Relaxed point defects in MgSe (Fm-3m)

Each is one defect in a periodic cell, named by the atoms that it adds and removes. Nearby atoms may have rearranged, and its site needn't be the most stable one. Unless it was free, the lattice is the bulk crystal's, which may come from another functional.

Mg in place of one Se atom (Mg28Se26, charge -1, atomic moments summing to 0.3 μB), loosely relaxed in r2SCAN+rVV10:
54
Lattice="-8.1827 0 8.1827 0 8.1827 8.1827 -8.1827 8.1827 0" pbc="T T T"
Se -2.729 2.718 2.72
Se -5.464 5.402 2.719
Mg -5.456 8.039 2.731
Se -8.206 8.135 2.702
Se -8.182 5.468 5.439
Mg -8.155 8.189 5.417
Se -8.114 10.906 5.366
Se -5.462 2.717 5.455
Se -2.717 5.426 5.463
Mg -5.449 5.462 5.469
Se -5.44 8.129 5.466
Se -10.901 8.201 5.467
Mg -2.728 8.184 5.456
Mg -10.875 10.904 5.491
Se -8.303 2.728 8.061
Mg -5.647 2.75 8.115
Mg -8.232 10.906 8.132
Mg -2.763 5.444 8.205
Se -10.925 5.47 8.182
Mg -8.197 5.45 8.166
Se -5.482 5.496 8.157
Se -13.663 8.136 8.161
Mg -10.95 8.192 8.212
Se -8.209 8.2 8.157
Mg -5.473 8.161 8.154
Se -2.738 8.162 8.183
Se -5.464 10.902 8.158
Mg -2.751 10.908 8.192
Se -8.204 13.611 8.159
Se -10.996 10.908 8.252
Mg -8.254 2.739 10.717
Mg -10.895 5.462 10.914
Se -8.208 5.49 10.881
Mg -5.467 5.493 10.895
Se -10.899 8.13 10.926
Mg -8.21 8.157 10.893
Se -5.463 8.193 10.9
Mg -13.654 10.843 10.892
Se -8.204 10.901 10.901
Mg -5.469 10.885 10.896
Mg -8.215 13.645 10.889
Se -10.906 13.671 10.923
Mg -10.897 16.339 10.918
Mg -10.875 10.908 11.097
Mg -8.156 5.442 13.599
Se -8.182 8.16 13.628
Mg -8.172 10.904 13.613
Mg -10.908 13.632 13.639
Se -13.622 13.673 13.641
Mg -13.451 10.908 13.668
Se -10.8 10.907 13.748
Mg -13.632 16.339 13.654
Mg -13.656 13.65 16.33
Mg -8.191 8.19 16.356

One Se vacancy (Mg64Se63, charge +2), relaxed in r2SCAN+rVV10:
127
Lattice="-10.9103 0 10.9103 0 10.9103 10.9103 -10.9103 10.9103 0" pbc="T T T"
Se -2.814 2.728 2.725
Mg -0.272 2.727 2.728
Se -5.459 5.451 2.726
Mg -2.75 5.465 2.727
Se -8.182 8.096 2.727
Mg -5.444 8.159 2.727
Mg -8.182 10.637 2.727
Se -10.85 10.97 2.727
Se -2.724 5.449 5.447
Se -10.903 8.186 5.447
Se -5.462 8.186 5.447
Se -13.634 10.917 5.447
Se -8.183 10.97 5.394
Se -10.853 13.638 5.398
Se -5.459 2.728 5.45
Mg -2.751 2.728 5.465
Se -8.183 5.451 5.45
Mg -5.459 5.452 5.45
Mg -0.01 5.465 5.465
Mg -13.638 8.183 5.461
Mg -8.182 8.159 5.465
Mg -2.728 8.183 5.461
Mg -10.92 10.9 5.465
Mg -5.447 10.902 5.463
Mg -8.183 13.638 5.727
Se -8.184 2.728 8.095
Mg -5.444 2.728 8.158
Se -10.903 5.447 8.186
Se -5.462 5.449 8.185
Mg -13.637 5.462 8.182
Mg -8.182 5.466 8.159
Mg -2.727 5.461 8.182
Mg -16.359 8.183 8.182
Se -13.638 8.184 8.182
Mg -10.916 8.183 8.182
Se -8.182 8.183 8.182
Mg -5.449 8.183 8.182
Se -2.727 8.182 8.182
Mg -0.006 8.183 8.182
Se -16.372 10.917 8.185
Mg -13.637 10.905 8.182
Se -10.903 10.917 8.179
Mg -8.182 10.9 8.205
Se -5.462 10.918 8.178
Mg -2.727 10.904 8.182
Se -13.637 13.638 8.182
Mg -10.92 13.638 8.205
Mg -5.444 13.638 8.205
Se -10.903 16.359 8.179
Mg -8.182 16.376 8.205
Se -8.18 13.638 8.269
Mg -8.181 2.728 10.637
Se -13.633 5.447 10.917
Mg -10.918 5.464 10.901
Mg -5.445 5.465 10.899
Se -16.372 8.186 10.917
Mg -13.637 8.183 10.903
Se -10.903 8.179 10.917
Mg -8.182 8.206 10.899
Se -5.462 8.179 10.916
Mg -2.727 8.183 10.903
Mg -16.355 10.9 10.899
Se -13.641 10.917 10.917
Mg -10.906 10.914 10.914
Se -8.182 10.915 10.914
Mg -5.458 10.914 10.913
Se -2.723 10.918 10.916
Mg -0.008 10.901 10.901
Mg -13.614 13.638 10.899
Se -10.906 13.638 10.914
Mg -8.182 13.638 10.946
Se -5.459 13.638 10.914
Mg -2.75 13.638 10.899
Se -13.641 16.359 10.917
Mg -10.906 16.362 10.914
Se -8.182 16.361 10.914
Mg -5.458 16.361 10.913
Se -10.903 19.097 10.917
Mg -8.182 19.07 10.899
Se -10.847 2.727 10.972
Se -8.182 5.395 10.969
Se -19.092 10.969 10.969
Se -16.422 13.638 10.966
Se -10.85 5.395 13.638
Mg -8.182 5.728 13.637
Se -13.637 8.183 13.637
Mg -10.92 8.206 13.637
Mg -5.444 8.206 13.637
Se -8.183 8.269 13.637
Mg -13.614 10.9 13.637
Se -10.906 10.915 13.637
Mg -8.182 10.946 13.637
Se -5.459 10.915 13.637
Mg -2.75 10.9 13.637
Se -16.425 10.97 13.637
Mg -16.092 13.638 13.636
Se -13.551 13.638 13.639
Mg -10.874 13.638 13.637
Se -8.182 13.638 13.637
Mg -5.491 13.638 13.637
Se -16.425 16.306 13.637
Mg -8.182 16.329 13.637
Mg -13.614 16.376 13.637
Se -10.906 16.361 13.638
Se -13.637 19.093 13.637
Mg -10.92 19.07 13.637
Se -16.428 13.638 16.302
Mg -8.182 13.638 16.328
Se -19.093 16.307 16.306
Se -10.903 8.179 16.357
Mg -8.182 8.206 16.375
Se -13.641 10.918 16.358
Mg -10.907 10.914 16.361
Se -8.183 10.915 16.36
Mg -5.459 10.914 16.36
Mg -13.614 13.638 16.375
Se -10.905 13.638 16.36
Mg -16.356 16.374 16.373
Se -13.641 16.358 16.358
Mg -10.906 16.361 16.361
Se -16.372 19.09 16.358
Se -10.903 10.918 19.096
Mg -8.182 10.9 19.069
Se -13.637 13.638 19.092
Mg -10.92 13.638 19.069
Se -16.372 16.358 19.089
Se -19.093 19.093 19.092

One Mg vacancy (Mg63Se64, charge -2), relaxed in r2SCAN+rVV10:
127
Lattice="-10.9103 0 10.9103 0 10.9103 10.9103 -10.9103 10.9103 0" pbc="T T T"
Mg -2.659 2.659 0.001
Mg -5.456 5.456 0
Mg -8.252 8.252 -0.002
Mg -2.66 0.001 2.659
Se -2.736 2.736 2.736
Mg -0.001 2.659 2.659
Se -5.456 5.457 2.736
Se -8.176 8.176 2.734
Mg -10.912 8.252 2.659
Mg -8.253 10.911 2.657
Se -10.913 10.911 2.815
Mg -13.631 8.19 5.447
Mg -8.19 8.191 5.446
Mg -10.91 10.911 5.426
Mg -13.631 13.631 5.448
Mg -8.19 13.63 5.446
Mg -5.456 0 5.455
Se -5.456 2.738 5.455
Mg -10.911 5.456 5.455
Se -8.174 5.456 5.454
Mg -5.456 5.457 5.455
Se -2.737 5.456 5.455
Mg -0.001 5.456 5.455
Se -10.911 8.166 5.453
Se -5.456 8.176 5.455
Se -13.654 10.911 5.452
Se -8.166 10.911 5.453
Mg -5.456 10.911 5.455
Se -10.911 13.655 5.452
Mg -8.251 0 8.25
Se -8.175 2.736 8.174
Mg -13.631 5.447 8.19
Mg -8.19 5.447 8.189
Se -10.911 5.453 8.166
Se -5.455 5.456 8.174
Mg -16.374 8.19 8.19
Se -13.64 8.18 8.18
Mg -10.91 8.17 8.17
Se -8.18 8.181 8.18
Mg -5.447 8.191 8.189
Se -2.735 8.175 8.175
Se -16.369 10.911 8.167
Mg -13.652 10.91 8.169
Se -10.912 10.911 8.183
Mg -8.17 10.91 8.17
Se -5.453 10.91 8.165
Mg -16.373 13.631 8.19
Se -13.64 13.641 8.18
Se -8.18 13.641 8.18
Mg -5.447 13.63 8.19
Mg -10.91 13.651 8.169
Mg -13.631 16.374 8.19
Se -10.91 16.368 8.166
Mg -8.19 16.374 8.189
Mg -10.91 2.659 8.252
Mg 0 8.252 8.251
Mg -2.658 10.91 8.252
Mg -8.252 2.659 10.909
Se -10.91 2.815 10.911
Mg -10.911 5.426 10.91
Se -13.655 5.453 10.91
Se -8.167 5.453 10.91
Mg -5.456 5.456 10.91
Se -16.368 8.166 10.91
Mg -13.651 8.17 10.91
Se -10.911 8.184 10.91
Mg -8.17 8.17 10.91
Se -5.453 8.167 10.91
Mg -2.659 8.252 10.911
Se -19.007 10.911 10.908
Mg -16.396 10.911 10.91
Se -13.638 10.911 10.909
Mg -10.911 10.91 10.91
Se -8.184 10.91 10.911
Mg -5.426 10.911 10.91
Se -2.815 10.91 10.912
Se -10.911 13.637 10.91
Se -16.369 13.655 10.91
Mg -13.651 13.651 10.91
Mg -8.17 13.651 10.91
Se -5.453 13.655 10.91
Se -13.655 16.368 10.91
Mg -10.91 16.395 10.91
Se -8.167 16.368 10.91
Se -10.911 19.006 10.91
Mg -13.631 5.448 13.631
Mg -8.191 5.447 13.63
Mg -16.374 8.191 13.63
Se -13.641 8.18 13.641
Se -8.181 8.18 13.64
Mg -5.448 8.19 13.63
Se -10.909 10.91 13.637
Se -19.086 13.646 13.645
Mg -16.374 13.631 13.631
Se -13.641 13.641 13.641
Se -8.181 13.641 13.64
Mg -5.448 13.632 13.63
Se -16.366 16.365 13.647
Mg -13.631 16.374 13.631
Mg -8.191 16.374 13.63
Se -13.647 19.085 13.646
Se -10.911 5.453 13.654
Mg -10.911 8.17 13.651
Se -16.368 10.911 13.655
Mg -13.651 10.911 13.65
Mg -8.17 10.91 13.651
Se -5.453 10.911 13.653
Mg -10.911 13.651 13.651
Se -10.911 16.368 13.654
Mg -13.631 8.191 16.374
Se -10.911 8.167 16.368
Mg -8.191 8.19 16.373
Se -13.656 10.911 16.368
Mg -10.911 10.911 16.395
Se -8.167 10.911 16.368
Se -16.366 13.646 16.365
Mg -13.631 13.631 16.374
Mg -8.19 13.632 16.373
Se -10.911 13.655 16.368
Se -19.084 16.365 16.365
Mg -16.366 16.364 16.365
Se -13.647 16.365 16.366
Se -16.366 19.083 16.365
Se -10.909 10.91 19.006
Se -13.645 13.646 19.086
Se -16.365 16.365 19.084
Se -19.085 19.085 19.084
